Relaxed surfaces of La5Nb2O12 (C2/m)

Miller indices refer to the conventional cell with roughly a = 13.0 Å, b = 6.2 Å, c = 7.9 Å, beta = 107.6°. A slab's termination, or an adsorbate's site, needn't be the most stable one. Unless it was free, the lattice is the bulk crystal's, which may come from another functional.

A (11-2) slab (30 La, 12 Nb and 72 O atoms), relaxed in r2SCAN with the first 38 atoms held:
114
Lattice="12.5435 0 0 -0.2198 14.3312 0 0 0 24.6907" pbc="T T F"
O 1.048 6.493 11.126
O 0.938 13.658 11.126
O 8.228 0.233 11.515
O 10.141 3.584 11.526
O 1.95 3.765 11.491
O 3.867 7.16 11.474
O 8.118 7.398 11.515
O 10.031 10.75 11.526
O 1.841 10.93 11.491
O 3.757 14.325 11.474
Nb 2.785 5.533 11.574
Nb 2.675 12.698 11.574
O 4.612 4.484 11.835
O 4.502 11.649 11.835
La 12.345 2.841 12.247
La 12.235 10.007 12.247
La 8.067 2.543 12.345
La 9.898 5.879 12.259
La 7.957 9.709 12.345
La 9.788 13.044 12.259
La 3.789 2.245 12.443
La 6.126 6.373 12.432
La 3.679 9.411 12.443
La 6.016 13.539 12.432
O 11.523 0.603 12.856
O 11.413 7.769 12.856
Nb 0.696 6.72 13.117
Nb 0.586 13.885 13.117
O 1.64 1.322 13.2
O 5.993 1.502 13.165
O 7.906 4.854 13.176
O 12.157 5.092 13.216
O 1.53 8.488 13.2
O 5.884 8.668 13.165
O 7.796 12.02 13.176
O 12.047 12.258 13.216
O 2.433 5.76 13.565
O 2.323 12.925 13.565
O 5.599 3.855 7.972
O 5.49 11.02 7.972
O 6.498 1.199 8.192
O 8.384 4.508 8.172
O 6.388 8.365 8.192
O 8.274 11.673 8.172
O 2.11 1.016 8.391
O 0.063 4.789 8.431
O 2 8.182 8.391
O -0.047 11.954 8.431
Nb 7.304 2.95 8.541
Nb 7.195 10.116 8.541
O 8.997 1.94 8.726
O 8.887 9.106 8.726
La 4.286 0.445 8.987
La 1.737 3.266 9.009
La 4.176 7.611 8.987
La 1.628 10.432 9.009
La 10.572 3.796 9.144
La 8.148 6.86 9.133
La 0.038 7.021 9.146
La 10.463 10.961 9.144
La 8.038 14.026 9.133
La -0.072 14.186 9.146
O 3.294 5.276 9.425
O 3.184 12.442 9.425
Nb 5.025 4.294 9.78
O 10.339 6.107 9.836
Nb 4.915 11.46 9.78
O 10.229 13.273 9.836
O 12.368 2.237 9.877
O 5.98 5.994 9.905
O 12.258 9.402 9.877
O 5.87 13.16 9.905
O 4.045 2.562 9.959
O 3.935 9.728 9.959
O 6.822 3.262 10.352
O 6.712 10.428 10.352
O 9.312 1.824 14.339
O 9.203 8.99 14.339
O 12.089 2.524 14.732
O 11.98 9.69 14.732
O 3.767 2.85 14.814
O 10.044 6.258 14.786
O 3.657 10.016 14.814
O 9.935 13.424 14.786
Nb 11.109 0.792 14.91
O 5.685 6.145 14.855
Nb 10.999 7.958 14.91
O 5.575 13.31 14.855
O 0.187 6.976 15.266
O 0.077 14.142 15.266
La 5.562 1.291 15.547
La 3.443 5.232 15.544
La 5.452 8.456 15.547
La 3.333 12.397 15.544
La 7.877 5.392 15.558
La 7.767 12.558 15.558
La 1.853 1.82 15.682
La 11.849 4.642 15.704
La 1.743 8.986 15.682
La 11.739 11.807 15.704
O 7.137 3.147 15.965
O 7.028 10.312 15.964
Nb 8.83 2.136 16.15
Nb 8.72 9.302 16.15
O 3.528 0.298 16.26
O 1.481 4.07 16.299
O 3.418 7.464 16.26
O 1.371 11.236 16.299
O 7.751 0.579 16.519
O 9.636 3.888 16.499
O 7.641 7.744 16.519
O 9.526 11.053 16.499
O 10.535 1.232 16.719
O 10.425 8.398 16.719

A (11-2) slab with OH added as an adsorbate (1 H, 30 La, 12 Nb and 73 O atoms, net moment 0.1 μB), relaxed in r2SCAN with the first 58 atoms held:
116
Lattice="12.5435 0 0 -0.2198 14.3312 0 0 0 24.6907" pbc="T T F"
O 5.599 3.855 6.722
O 5.49 11.02 6.722
O 6.498 1.199 6.942
O 8.384 4.508 6.922
O 6.388 8.365 6.942
O 8.274 11.673 6.922
O 2.11 1.016 7.141
O 2 8.182 7.141
O 0.063 4.789 7.181
O -0.047 11.954 7.181
Nb 7.304 2.95 7.291
Nb 7.195 10.116 7.291
O 8.997 1.94 7.476
O 8.887 9.106 7.476
La 4.286 0.445 7.737
La 4.176 7.611 7.737
La 1.737 3.266 7.759
La 1.628 10.432 7.759
La 10.572 3.796 7.894
La 8.148 6.86 7.883
La 0.038 7.021 7.896
La 10.463 10.961 7.894
La 8.038 14.026 7.883
La -0.072 14.186 7.896
O 3.294 5.276 8.175
O 3.184 12.442 8.175
Nb 5.025 4.294 8.53
Nb 4.915 11.46 8.53
O 12.368 2.237 8.627
O 10.339 6.107 8.586
O 12.258 9.402 8.627
O 10.229 13.273 8.586
O 4.045 2.562 8.709
O 5.98 5.994 8.655
O 3.935 9.728 8.709
O 5.87 13.16 8.655
O 6.822 3.262 9.102
O 6.712 10.428 9.102
O 1.048 6.493 9.876
O 0.938 13.658 9.876
O 1.95 3.765 10.241
O 3.867 7.16 10.224
O 1.841 10.93 10.241
O 3.757 14.325 10.224
O 8.228 0.233 10.265
O 10.141 3.584 10.276
Nb 2.785 5.533 10.324
O 8.118 7.398 10.265
O 10.031 10.75 10.276
Nb 2.675 12.698 10.324
O 4.612 4.484 10.585
O 4.502 11.649 10.585
La 12.345 2.841 10.997
La 9.898 5.879 11.009
La 12.235 10.007 10.997
La 9.788 13.044 11.009
La 8.067 2.543 11.095
La 7.957 9.709 11.095
La 3.802 2.257 11.192
La 6.115 6.378 11.176
La 3.707 9.439 11.214
La 5.992 13.525 11.238
O 11.642 0.511 11.582
O 11.459 7.722 11.644
O 5.944 1.439 11.891
O 7.934 4.96 11.893
Nb 0.869 6.62 11.869
O 5.899 8.699 11.911
Nb 0.761 13.78 11.86
O 1.727 1.248 12.027
O 1.613 8.426 12.044
O 7.847 12.063 11.993
O 12.235 5.04 12.069
O 12.152 12.183 12.054
O 2.522 12.831 12.345
O 2.604 5.669 12.35
O 9.546 1.616 12.924
O 9.257 8.964 13.071
O 12.181 2.468 13.469
O 3.77 2.837 13.523
O 5.713 6.213 13.53
O 12.042 9.634 13.493
Nb 11.285 0.67 13.596
O 10.074 6.22 13.582
O 3.708 10.022 13.6
O 10.05 13.326 13.551
O 7.468 2.955 13.741
Nb 11.103 7.855 13.654
O 5.664 13.349 13.688
O 0.21 6.939 14.076
O 0.179 14.077 14.052
La 5.584 1.439 14.31
La 7.735 5.286 14.297
La 5.469 8.46 14.293
La 7.823 12.591 14.316
La 3.407 12.42 14.388
La 1.917 1.819 14.451
La 11.904 4.571 14.472
La 3.621 5.164 14.462
La 1.817 8.969 14.468
O 7.092 10.326 14.515
La 11.792 11.714 14.485
Nb 8.899 2.107 14.682
Nb 8.72 9.312 14.844
O 3.589 0.32 15.041
O 1.485 4.057 15.096
O 3.482 7.464 15.063
O 1.426 11.213 15.105
O 10.598 1.178 15.281
O 9.503 3.793 15.308
O 7.652 7.808 15.309
O 9.52 11.019 15.327
O 7.76 0.776 15.358
O 10.436 8.384 15.354
O 5.636 4.098 15.607
H 5.703 4.075 16.566

A (11-2) slab with OH added as an adsorbate (1 H, 30 La, 12 Nb and 73 O atoms, net moment 0.2 μB), relaxed in r2SCAN with the first 58 atoms held:
116
Lattice="12.5435 0 0 -0.2198 14.3312 0 0 0 24.6907" pbc="T T F"
O 5.599 3.855 6.722
O 5.49 11.02 6.722
O 6.498 1.199 6.942
O 8.384 4.508 6.922
O 6.388 8.365 6.942
O 8.274 11.673 6.922
O 2.11 1.016 7.141
O 2 8.182 7.141
O 0.063 4.789 7.181
O -0.047 11.954 7.181
Nb 7.304 2.95 7.291
Nb 7.195 10.116 7.291
O 8.997 1.94 7.476
O 8.887 9.106 7.476
La 4.286 0.445 7.737
La 4.176 7.611 7.737
La 1.737 3.266 7.759
La 1.628 10.432 7.759
La 10.572 3.796 7.894
La 8.148 6.86 7.883
La 0.038 7.021 7.896
La 10.463 10.961 7.894
La 8.038 14.026 7.883
La -0.072 14.186 7.896
O 3.294 5.276 8.175
O 3.184 12.442 8.175
Nb 5.025 4.294 8.53
Nb 4.915 11.46 8.53
O 12.368 2.237 8.627
O 10.339 6.107 8.586
O 12.258 9.402 8.627
O 10.229 13.273 8.586
O 4.045 2.562 8.709
O 5.98 5.994 8.655
O 3.935 9.728 8.709
O 5.87 13.16 8.655
O 6.822 3.262 9.102
O 6.712 10.428 9.102
O 1.048 6.493 9.876
O 0.938 13.658 9.876
O 1.95 3.765 10.241
O 3.867 7.16 10.224
O 1.841 10.93 10.241
O 3.757 14.325 10.224
O 8.228 0.233 10.265
O 10.141 3.584 10.276
Nb 2.785 5.533 10.324
O 8.118 7.398 10.265
O 10.031 10.75 10.276
Nb 2.675 12.698 10.324
O 4.612 4.484 10.585
O 4.502 11.649 10.585
La 12.345 2.841 10.997
La 9.898 5.879 11.009
La 12.235 10.007 10.997
La 9.788 13.044 11.009
La 8.067 2.543 11.095
La 7.957 9.709 11.095
La 3.812 2.268 11.216
La 6.113 6.336 11.222
La 3.712 9.433 11.218
La 6.001 13.52 11.208
O 11.562 0.571 11.598
O 11.466 7.739 11.613
O 6.011 1.492 11.949
Nb 0.847 6.645 11.857
O 7.814 12.03 11.942
Nb 0.683 13.831 11.866
O 1.712 1.294 11.999
O 7.932 4.862 11.976
O 12.229 5.067 12.041
O 1.613 8.444 12.042
O 5.892 8.623 11.954
O 12.097 12.208 12.012
O 2.588 5.673 12.349
O 2.428 12.867 12.361
O 9.249 8.991 13.07
O 9.33 1.802 13.175
O 12.115 2.505 13.462
O 10.076 6.272 13.503
O 12.015 9.675 13.481
O 9.95 13.394 13.516
Nb 10.96 0.874 13.627
O 3.801 2.829 13.59
O 5.722 6.106 13.645
Nb 11.117 7.915 13.641
O 3.703 9.992 13.604
O 5.583 13.284 13.605
O 0.032 14.162 13.94
O 0.213 6.979 14.058
La 5.588 1.271 14.309
La 7.943 5.379 14.321
La 5.459 8.396 14.325
La 7.804 12.582 14.285
La 1.846 1.758 14.429
La 11.883 4.593 14.449
La 3.477 5.166 14.382
La 11.776 11.858 14.431
La 3.385 12.382 14.352
La 1.789 8.996 14.467
O 7.062 10.276 14.564
Nb 8.714 9.321 14.844
O 7.159 3.138 14.876
O 3.561 0.279 15.04
O 7.781 0.512 15.143
O 9.702 3.89 15.111
O 1.507 4.018 15.08
O 3.434 7.433 15.053
O 1.391 11.242 15.068
O 7.68 7.761 15.297
O 10.429 8.361 15.347
O 9.526 11.017 15.294
O 10.575 1.178 15.44
Nb 8.754 2.182 15.362
O 8.635 2.272 17.287
H 9.058 1.614 17.84

A (11-2) slab with OH added as an adsorbate (1 H, 30 La, 12 Nb and 73 O atoms), relaxed in r2SCAN with the first 58 atoms held:
116
Lattice="12.5435 0 0 -0.2198 14.3312 0 0 0 24.6907" pbc="T T F"
O 5.599 3.855 6.722
O 5.49 11.02 6.722
O 6.498 1.199 6.942
O 8.384 4.508 6.922
O 6.388 8.365 6.942
O 8.274 11.673 6.922
O 2.11 1.016 7.141
O 2 8.182 7.141
O 0.063 4.789 7.181
O -0.047 11.954 7.181
Nb 7.304 2.95 7.291
Nb 7.195 10.116 7.291
O 8.997 1.94 7.476
O 8.887 9.106 7.476
La 4.286 0.445 7.737
La 4.176 7.611 7.737
La 1.737 3.266 7.759
La 1.628 10.432 7.759
La 10.572 3.796 7.894
La 8.148 6.86 7.883
La 0.038 7.021 7.896
La 10.463 10.961 7.894
La 8.038 14.026 7.883
La -0.072 14.186 7.896
O 3.294 5.276 8.175
O 3.184 12.442 8.175
Nb 5.025 4.294 8.53
Nb 4.915 11.46 8.53
O 12.368 2.237 8.627
O 10.339 6.107 8.586
O 12.258 9.402 8.627
O 10.229 13.273 8.586
O 4.045 2.562 8.709
O 5.98 5.994 8.655
O 3.935 9.728 8.709
O 5.87 13.16 8.655
O 6.822 3.262 9.102
O 6.712 10.428 9.102
O 1.048 6.493 9.876
O 0.938 13.658 9.876
O 1.95 3.765 10.241
O 3.867 7.16 10.224
O 1.841 10.93 10.241
O 3.757 14.325 10.224
O 8.228 0.233 10.265
O 10.141 3.584 10.276
Nb 2.785 5.533 10.324
O 8.118 7.398 10.265
O 10.031 10.75 10.276
Nb 2.675 12.698 10.324
O 4.612 4.484 10.585
O 4.502 11.649 10.585
La 12.345 2.841 10.997
La 9.898 5.879 11.009
La 12.235 10.007 10.997
La 9.788 13.044 11.009
La 8.067 2.543 11.095
La 7.957 9.709 11.095
La 3.802 2.261 11.216
La 6.112 6.345 11.221
La 3.692 9.428 11.247
La 6.013 13.523 11.208
O 11.561 0.558 11.639
O 11.449 7.709 11.604
O 6.007 1.492 11.93
Nb 0.844 6.651 11.862
O 5.884 8.622 11.936
Nb 0.727 13.768 11.87
O 1.707 1.28 12.037
O 7.933 4.874 11.973
O 7.841 12.048 11.96
O 12.132 12.224 12.045
O 12.239 5.044 12.051
O 1.583 8.439 12.051
O 2.588 5.676 12.346
O 2.525 12.903 12.327
O 9.336 1.793 13.08
O 9.195 8.926 13.064
O 11.942 9.644 13.421
O 12.116 2.479 13.481
O 10.075 6.204 13.506
O 3.817 2.849 13.595
O 5.719 6.118 13.65
Nb 11.088 7.894 13.631
O 3.738 9.978 13.609
O 5.702 13.347 13.613
O 9.972 13.388 13.551
Nb 11.241 0.686 13.657
O 0.182 6.967 14.06
O 0.112 14.131 14.089
La 5.595 1.3 14.309
La 7.924 5.424 14.322
La 5.413 8.416 14.323
La 3.498 12.365 14.32
La 7.842 12.585 14.32
La 3.465 5.214 14.387
La 1.919 1.792 14.45
La 11.877 4.58 14.463
O 7.042 10.295 14.482
O 7.202 3.151 14.583
La 1.716 9.026 14.598
La 11.848 11.637 14.704
Nb 8.658 9.298 14.838
O 1.539 11.397 14.788
Nb 8.848 2.149 14.855
O 3.612 0.307 15.039
O 1.496 4.037 15.081
O 3.414 7.428 15.077
O 7.792 0.629 15.338
O 9.655 3.86 15.303
O 10.35 8.288 15.328
O 10.55 1.2 15.359
O 7.605 7.787 15.355
O 9.456 10.964 15.357
O 0.014 9.837 16.205
H 11.813 9.252 16.394

A (11-2) slab with OH added as an adsorbate (1 H, 30 La, 12 Nb and 73 O atoms), relaxed in r2SCAN with the first 58 atoms held:
116
Lattice="12.5435 0 0 -0.2198 14.3312 0 0 0 24.6907" pbc="T T F"
O 5.599 3.855 6.722
O 5.49 11.02 6.722
O 6.498 1.199 6.942
O 8.384 4.508 6.922
O 6.388 8.365 6.942
O 8.274 11.673 6.922
O 2.11 1.016 7.141
O 2 8.182 7.141
O 0.063 4.789 7.181
O -0.047 11.954 7.181
Nb 7.304 2.95 7.291
Nb 7.195 10.116 7.291
O 8.997 1.94 7.476
O 8.887 9.106 7.476
La 4.286 0.445 7.737
La 4.176 7.611 7.737
La 1.737 3.266 7.759
La 1.628 10.432 7.759
La 10.572 3.796 7.894
La 8.148 6.86 7.883
La 0.038 7.021 7.896
La 10.463 10.961 7.894
La 8.038 14.026 7.883
La -0.072 14.186 7.896
O 3.294 5.276 8.175
O 3.184 12.442 8.175
Nb 5.025 4.294 8.53
Nb 4.915 11.46 8.53
O 12.368 2.237 8.627
O 10.339 6.107 8.586
O 12.258 9.402 8.627
O 10.229 13.273 8.586
O 4.045 2.562 8.709
O 5.98 5.994 8.655
O 3.935 9.728 8.709
O 5.87 13.16 8.655
O 6.822 3.262 9.102
O 6.712 10.428 9.102
O 1.048 6.493 9.876
O 0.938 13.658 9.876
O 1.95 3.765 10.241
O 3.867 7.16 10.224
O 1.841 10.93 10.241
O 3.757 14.325 10.224
O 8.228 0.233 10.265
O 10.141 3.584 10.276
Nb 2.785 5.533 10.324
O 8.118 7.398 10.265
O 10.031 10.75 10.276
Nb 2.675 12.698 10.324
O 4.612 4.484 10.585
O 4.502 11.649 10.585
La 12.345 2.841 10.997
La 9.898 5.879 11.009
La 12.235 10.007 10.997
La 9.788 13.044 11.009
La 8.067 2.543 11.095
La 7.957 9.709 11.095
La 3.802 2.258 11.218
La 6.117 6.338 11.215
La 3.71 9.427 11.212
La 6.008 13.511 11.223
O 11.553 0.576 11.628
O 11.469 7.723 11.614
O 6.002 1.469 11.947
Nb 0.841 6.633 11.858
O 5.891 8.618 11.925
Nb 0.714 13.774 11.859
O 1.713 1.282 12.024
O 7.942 4.877 11.963
O 12.237 5.046 12.042
O 1.607 8.434 12.027
O 7.835 12.051 11.962
O 12.109 12.236 11.999
O 2.593 5.678 12.347
O 2.477 12.853 12.35
O 9.246 8.916 13.043
O 9.335 1.811 13.071
O 12.121 2.499 13.466
O 10.096 6.201 13.521
O 12.019 9.622 13.521
O 9.959 13.418 13.547
O 3.809 2.833 13.603
O 5.725 6.117 13.636
Nb 11.122 7.911 13.646
O 3.719 9.977 13.575
O 5.648 13.301 13.647
Nb 11.216 0.72 13.65
O 0.11 14.151 14.013
O 0.21 6.941 14.055
La 5.572 1.263 14.317
La 7.939 5.433 14.319
La 5.447 8.405 14.305
La 7.827 12.568 14.326
La 3.481 5.188 14.378
O 7.057 10.262 14.416
La 3.391 12.348 14.374
La 1.894 1.79 14.454
La 11.866 4.583 14.469
La 1.795 8.972 14.455
O 7.178 3.149 14.55
Nb 8.819 2.163 14.846
Nb 8.686 9.291 14.811
La 11.793 11.833 14.794
O 3.569 0.277 15.033
O 1.496 4.042 15.077
O 3.444 7.417 15.06
O 1.517 11.169 15.071
O 7.78 0.632 15.326
O 10.546 1.26 15.338
O 9.619 3.875 15.31
O 7.62 7.776 15.33
O 10.387 8.324 15.339
O 9.428 10.967 15.303
O 11.64 12.812 16.715
H 11.302 13.35 17.43

A (11-2) slab (30 La, 12 Nb and 72 O atoms, net moment 0.1 μB), relaxed in r2SCAN with the first 58 atoms held:
114
Lattice="12.5435 0 0 -0.2198 14.3312 0 0 0 24.6907" pbc="T T F"
O 5.599 3.855 6.722
O 5.49 11.02 6.722
O 6.498 1.199 6.942
O 8.384 4.508 6.922
O 6.388 8.365 6.942
O 8.274 11.673 6.922
O 2.11 1.016 7.141
O 2 8.182 7.141
O 0.063 4.789 7.181
O -0.047 11.954 7.181
Nb 7.304 2.95 7.291
Nb 7.195 10.116 7.291
O 8.997 1.94 7.476
O 8.887 9.106 7.476
La 4.286 0.445 7.737
La 4.176 7.611 7.737
La 1.737 3.266 7.759
La 1.628 10.432 7.759
La 10.572 3.796 7.894
La 8.148 6.86 7.883
La 0.038 7.021 7.896
La 10.463 10.961 7.894
La 8.038 14.026 7.883
La -0.072 14.186 7.896
O 3.294 5.276 8.175
O 3.184 12.442 8.175
Nb 5.025 4.294 8.53
Nb 4.915 11.46 8.53
O 12.368 2.237 8.627
O 10.339 6.107 8.586
O 12.258 9.402 8.627
O 10.229 13.273 8.586
O 4.045 2.562 8.709
O 5.98 5.994 8.655
O 3.935 9.728 8.709
O 5.87 13.16 8.655
O 6.822 3.262 9.102
O 6.712 10.428 9.102
O 1.048 6.493 9.876
O 0.938 13.658 9.876
O 1.95 3.765 10.241
O 3.867 7.16 10.224
O 1.841 10.93 10.241
O 3.757 14.325 10.224
O 8.228 0.233 10.265
O 10.141 3.584 10.276
Nb 2.785 5.533 10.324
O 8.118 7.398 10.265
O 10.031 10.75 10.276
Nb 2.675 12.698 10.324
O 4.612 4.484 10.585
O 4.502 11.649 10.585
La 12.345 2.841 10.997
La 9.898 5.879 11.009
La 12.235 10.007 10.997
La 9.788 13.044 11.009
La 8.067 2.543 11.095
La 7.957 9.709 11.095
La 3.828 2.272 11.187
La 6.115 6.338 11.187
La 3.718 9.437 11.187
La 6.006 13.503 11.187
O 11.567 0.568 11.622
O 11.458 7.732 11.623
Nb 0.838 6.642 11.869
Nb 0.729 13.808 11.869
O 1.724 1.273 12.049
O 6.008 1.463 11.956
O 7.95 4.882 11.987
O 1.615 8.437 12.049
O 5.897 8.629 11.955
O 7.84 12.049 11.987
O 12.232 5.047 12.068
O 12.123 12.214 12.069
O 2.601 5.678 12.348
O 2.493 12.845 12.348
O 9.366 1.793 13.081
O 9.254 8.957 13.079
O 12.147 2.484 13.49
O 12.04 9.651 13.49
Nb 11.24 0.719 13.644
O 3.825 2.84 13.614
O 10.102 6.221 13.553
Nb 11.129 7.885 13.644
O 3.714 10.004 13.615
O 9.992 13.392 13.551
O 5.736 6.124 13.658
O 5.628 13.289 13.659
O 0.228 6.95 14.092
O 0.117 14.118 14.094
La 5.585 1.263 14.309
La 7.929 5.413 14.317
La 5.475 8.428 14.309
La 7.818 12.579 14.318
La 3.499 5.205 14.364
La 3.391 12.368 14.364
La 1.922 1.807 14.462
La 11.893 4.586 14.479
La 1.81 8.971 14.461
La 11.785 11.749 14.479
O 7.202 3.128 14.574
O 7.09 10.294 14.577
Nb 8.85 2.14 14.854
Nb 8.738 9.306 14.852
O 3.574 0.279 15.065
O 1.513 4.046 15.098
O 3.464 7.443 15.067
O 1.404 11.212 15.098
O 7.795 0.608 15.324
O 9.655 3.848 15.309
O 7.684 7.773 15.321
O 9.546 11.015 15.304
O 10.56 1.2 15.363
O 10.448 8.366 15.362

A (11-2) slab (40 La, 16 Nb and 96 O atoms), relaxed in r2SCAN with the first 72 atoms held:
152
Lattice="12.5435 0 0 -0.2198 14.3312 0 0 0 27.9963" pbc="T T F"
O 8.228 0.233 11.515
O 10.141 3.584 11.526
O 1.95 3.765 11.491
O 3.867 7.16 11.474
O 8.118 7.398 11.515
O 10.031 10.75 11.526
O 1.841 10.93 11.491
O 3.757 14.325 11.474
Nb 2.785 5.533 11.574
Nb 2.675 12.698 11.574
O 4.612 4.484 11.835
O 4.502 11.649 11.835
La 12.345 2.841 12.247
La 12.235 10.007 12.247
La 8.067 2.543 12.345
La 9.898 5.879 12.259
La 7.957 9.709 12.345
La 9.788 13.044 12.259
La 3.789 2.245 12.443
La 6.126 6.373 12.432
La 3.679 9.411 12.443
La 6.016 13.539 12.432
O 11.523 0.603 12.856
O 11.413 7.769 12.856
Nb 0.696 6.72 13.117
Nb 0.586 13.885 13.117
O 1.64 1.322 13.2
O 5.993 1.502 13.165
O 7.906 4.854 13.176
O 12.157 5.092 13.216
O 1.53 8.488 13.2
O 5.884 8.668 13.165
O 7.796 12.02 13.176
O 12.047 12.258 13.216
O 2.433 5.76 13.565
O 2.323 12.925 13.565
O 9.225 1.87 14.431
O 9.115 9.036 14.431
O 12.044 2.538 14.78
O 3.752 2.776 14.82
O 5.664 6.128 14.831
O 10.018 6.308 14.797
O 11.934 9.703 14.78
O 3.642 9.942 14.82
O 5.555 13.293 14.831
O 9.908 13.474 14.797
Nb 10.962 0.91 14.879
Nb 10.852 8.076 14.879
O 0.135 7.027 15.14
O 0.025 14.193 15.14
La 5.532 1.257 15.564
La 7.869 5.385 15.553
La 5.422 8.422 15.564
La 7.759 12.55 15.553
La 1.759 1.751 15.737
La 11.856 4.789 15.749
La 3.591 5.087 15.651
La 1.65 8.917 15.737
La 11.746 11.954 15.749
La 3.481 12.252 15.651
O 7.046 3.146 16.162
O 6.936 10.312 16.162
Nb 8.873 2.097 16.423
Nb 8.763 9.263 16.423
O 3.539 0.232 16.482
O 7.791 0.47 16.522
O 9.707 3.865 16.505
O 1.517 4.046 16.471
O 3.43 7.397 16.482
O 7.681 7.636 16.522
O 9.597 11.031 16.505
O 1.407 11.211 16.471
O 5.605 3.87 8.045
O 5.495 11.036 8.045
O 8.369 4.49 8.143
O 8.259 11.655 8.143
O 6.491 1.216 8.164
O 6.382 8.381 8.164
O 2.107 1.03 8.374
O 0.042 4.788 8.41
O 1.997 8.195 8.374
O -0.068 11.954 8.41
Nb 7.297 2.95 8.565
Nb 7.187 10.116 8.565
O 8.962 1.948 8.808
O 8.852 9.114 8.808
La 4.271 0.479 8.982
La 1.702 3.268 9.002
La 4.161 7.644 8.982
La 1.592 10.434 9.002
La 10.564 3.803 9.149
La 8.131 6.851 9.147
La 0.03 7.02 9.137
La 10.454 10.969 9.149
La 8.021 14.016 9.147
La -0.08 14.186 9.137
O 3.282 5.287 9.342
O 3.172 12.453 9.342
Nb 4.934 4.346 9.801
O 10.312 6.106 9.813
Nb 4.824 11.512 9.801
O 10.202 13.272 9.813
O 12.349 2.243 9.86
O 5.954 6.007 9.902
O 12.239 9.409 9.86
O 5.844 13.173 9.902
O 4.018 2.586 9.95
O 3.909 9.752 9.95
O 6.801 3.281 10.341
O 6.691 10.447 10.341
O 0.965 6.527 11.122
O 0.855 13.692 11.122
O 10.693 1.103 16.874
O 10.583 8.269 16.874
O 4.857 4.349 17.656
O 4.747 11.514 17.656
O 7.639 5.044 18.046
O 7.529 12.209 18.046
O 5.704 1.623 18.094
O 11.852 5.387 18.137
O 5.594 8.788 18.094
O 11.742 12.553 18.137
O 1.346 1.524 18.183
Nb 6.724 3.284 18.196
O 1.236 8.689 18.183
Nb 6.614 10.45 18.196
O 8.376 2.343 18.654
O 8.266 9.508 18.654
La 3.527 0.779 18.85
La 1.094 3.827 18.847
La 3.417 7.945 18.85
La 0.984 10.992 18.847
La 11.628 0.61 18.859
La 11.518 7.775 18.859
La 9.955 4.362 18.995
La 7.387 7.151 19.014
La 9.846 11.528 18.995
La 7.277 14.317 19.014
O 2.696 5.682 19.189
O 2.586 12.847 19.189
Nb 4.361 4.68 19.431
Nb 4.251 11.846 19.431
O 11.616 2.842 19.586
O 9.551 6.6 19.622
O 11.506 10.008 19.586
O 9.441 13.766 19.622
O 5.166 6.414 19.832
O 5.056 13.58 19.832
O 3.288 3.14 19.853
O 3.179 10.306 19.853
O 6.053 3.76 19.951
O 5.943 10.925 19.951

A (310) slab (30 La, 12 Nb and 72 O atoms), relaxed in r2SCAN with the first 42 atoms held:
114
Lattice="11.235 0 0 2.724 15.4751 0 0 0 27.4936" pbc="T T F"
O 10.414 4.733 12.027
O 10.899 7.404 12.049
O 11.776 12.471 12.027
O 12.261 15.142 12.049
O 1.051 1.781 12.782
O 1.689 5.674 12.838
O 2.413 9.519 12.782
O 3.051 13.412 12.838
Nb 9.324 6.303 12.949
Nb 10.686 14.041 12.949
O 5.169 3.058 13
O 5.78 6.922 13.022
O 6.531 10.795 13
O 7.142 14.66 13.022
La 3.349 1.483 13.485
La 3.996 5.135 13.492
La 4.711 9.22 13.485
La 5.358 12.872 13.492
O 7.036 0.2 13.731
La 7.477 2.64 13.747
O 8.398 7.938 13.731
La 8.839 10.377 13.747
O 7.917 5.079 13.763
O 9.279 12.817 13.763
La 10.957 0.145 14.002
La 11.604 3.797 14.009
La 12.319 7.882 14.002
La 12.966 11.534 14.009
O 9.784 2.222 14.494
O 10.535 6.095 14.472
Nb 6.991 6.714 14.544
O 11.146 9.959 14.494
O 11.897 13.833 14.472
Nb 8.353 14.452 14.544
O 2.667 3.498 14.711
O 3.391 7.343 14.656
O 4.029 11.236 14.711
O 4.753 15.081 14.656
O 5.416 5.613 15.445
O 6.778 13.351 15.445
O 4.539 0.547 15.466
O 5.901 8.284 15.466
O 3.865 3.818 8.806
O 4.408 6.688 8.832
O 5.226 11.555 8.806
O 5.77 14.425 8.832
Nb 3.376 5.387 9.566
Nb 4.738 13.125 9.566
O 6.177 0.896 9.658
O 10.696 6.07 9.659
O 7.539 8.633 9.658
O 12.058 13.808 9.659
O 10.252 2.15 9.777
O 11.614 9.887 9.777
La 8.392 0.596 10.125
La 9.183 4.18 10.141
La 9.754 8.334 10.125
La 10.545 11.917 10.142
O 1.602 4.306 10.334
O 2.08 6.99 10.302
O 2.964 12.043 10.334
O 3.442 14.728 10.302
La 1.214 1.751 10.415
La 2.576 9.488 10.415
La 5.376 2.86 10.536
La 6.738 10.597 10.536
La 6.132 7.063 10.552
La 7.494 14.801 10.552
O 3.533 1.359 11.084
O 4.436 5.189 11.09
Nb 11.958 5.858 11.079
O 4.895 9.096 11.084
O 5.798 12.926 11.09
Nb 13.32 13.596 11.079
O 8.384 6.385 11.218
O 9.746 14.123 11.218
O 7.726 2.699 11.274
O 9.088 10.436 11.274
O 7.227 2.581 16.22
O 8.589 10.318 16.22
O 7.931 6.632 16.275
O 9.293 14.37 16.275
O 10.517 0.091 16.404
O 11.42 3.921 16.409
Nb 4.357 7.159 16.415
O 11.879 7.828 16.404
O 12.782 11.658 16.409
Nb 5.719 14.896 16.415
La 10.183 5.954 16.942
La 11.545 13.691 16.942
La 9.577 2.42 16.958
La 10.939 10.158 16.958
La 2.504 3.529 17.079
La 3.866 11.266 17.079
O 2.116 0.974 17.16
O 3 6.027 17.192
O 3.478 8.712 17.16
O 4.362 13.765 17.192
La 5.77 1.1 17.352
La 6.561 4.684 17.369
La 7.132 8.838 17.352
La 7.923 12.421 17.369
O 4.701 3.13 17.717
O 6.063 10.868 17.717
O 8.776 4.384 17.836
O 5.619 6.947 17.835
O 10.138 12.122 17.836
O 6.981 14.684 17.835
Nb 1.704 7.63 17.928
Nb 3.066 15.368 17.927
O 11.089 1.462 18.688
O 11.907 6.33 18.662
O 12.45 9.2 18.688
O 13.269 14.067 18.662
